Relaxed surfaces of La3CS2 (C2/m)

Miller indices refer to the conventional cell with roughly a = 7.1 Å, b = 12.3 Å, c = 7.1 Å, beta = 109.5°. A slab's termination, or an adsorbate's site, needn't be the most stable one. Unless it was free, the lattice is the bulk crystal's, which may come from another functional.

A (10-1) slab (8 C, 24 La and 16 S atoms), relaxed in r2SCAN:
48
Lattice="8.2454 0 0 0 12.1929 0 0 0 24.6523" pbc="T T F"
S 8.212 6.096 7.831
S 4.079 1.958 7.913
S 4.138 6.096 7.875
S 4.079 10.235 7.913
La 1.695 0 8.026
La 6.319 3.836 7.99
La 6.319 8.357 7.99
La 6.378 0 8.1
C 8.118 1.993 8.302
La 1.962 3.939 8.273
La 1.962 8.254 8.273
C 8.118 10.199 8.302
La 0.027 2.137 10.804
C 2.019 4.07 10.784
S 6.128 4.132 10.81
La 3.836 6.096 10.811
C 2.019 8.123 10.784
S 6.128 8.061 10.81
La 0.027 10.056 10.804
S 2.007 0 10.872
S 6.076 0 10.898
La 0.187 6.096 10.868
La 3.945 2.154 11.027
La 3.945 10.039 11.027
La 2.061 3.942 13.626
La 2.061 8.25 13.626
La 2.17 0 13.841
La 5.82 0 13.784
S 8.123 1.965 13.842
La 5.979 3.96 13.849
S 3.999 6.096 13.78
S 8.176 6.096 13.754
La 5.979 8.233 13.849
S 8.123 10.228 13.842
C 3.987 2.026 13.868
C 3.987 10.167 13.868
La 4.044 2.158 16.379
C 6.134 4.103 16.351
C 6.134 8.09 16.351
La 4.044 10.035 16.379
La 4.311 6.096 16.626
La 7.874 6.096 16.552
La 7.933 2.26 16.662
S 1.928 4.139 16.739
S 1.928 8.054 16.739
La 7.933 9.933 16.662
S 1.868 0 16.777
S 6.04 0 16.822

A (131) slab (8 C, 24 La and 16 S atoms), relaxed in r2SCAN:
48
Lattice="9.1944 0 0 3.8119 10.9451 0 0 0 24.6469" pbc="T T F"
S 7.665 0.381 7.852
S 2.121 2.235 7.929
S 9.593 5.835 7.913
S 7.796 9.477 7.861
La 8.39 3.228 8.031
La 3.422 5.061 8.012
La 4.975 10.125 7.981
La 6.608 6.65 8.062
La 4.916 1.452 8.274
C 5.912 4.11 8.302
C 4.196 7.674 8.276
La 10.649 8.509 8.277
C 4.939 1.286 10.786
S 8.703 3.117 10.834
La 5.869 3.9 10.808
La 3.967 7.737 10.783
C 10.522 8.6 10.797
La 8.015 9.619 10.839
S 5.044 10.427 10.803
La 7.477 0.3 10.889
S 3.139 4.942 10.85
S 6.826 6.802 10.877
La 2.355 2.152 10.997
La 9.643 6.025 11.026
La 10.555 8.463 13.621
La 4.836 1.39 13.65
S 7.682 0.426 13.813
La 8.909 3.243 13.758
S 5.959 4.06 13.844
La 2.988 4.869 13.808
S 4.177 7.685 13.77
S 7.864 9.546 13.797
La 5.134 10.588 13.839
C 2.252 2.257 13.861
C 9.675 5.888 13.85
La 7.036 6.751 13.864
C 5.091 10.377 16.345
La 2.275 2.09 16.373
La 9.548 5.979 16.37
C 6.807 6.814 16.371
La 7.995 0.314 16.616
La 4.395 7.838 16.585
La 7.581 9.427 16.635
S 5.07 1.307 16.717
La 6.028 4.363 16.666
S 10.604 8.653 16.734
S 8.72 3.162 16.795
S 3.207 5.011 16.786
